Relaxed structures from a DFT study of a free-standing 1.19 nm thick (0001) film of Co (P63/mmc); 6 atomic layers

They can include metastable forms, forms that only their symmetry keeps from distorting, and reference structures, such as a clean host or a free molecule. Many lattices were held, and may come from another functional.

A film (6 Co atoms, net moment 9.7 μB), relaxed in PBEsol:
6
Lattice="2.454 0 0 1.227 2.1252 0 0 0 24.9" pbc="T T F"
Co 2.454 1.417 7.526
Co 1.227 0.708 9.451
Co 2.454 1.417 11.471
Co 1.227 0.708 13.429
Co 2.454 1.417 15.449
Co 1.227 0.708 17.374
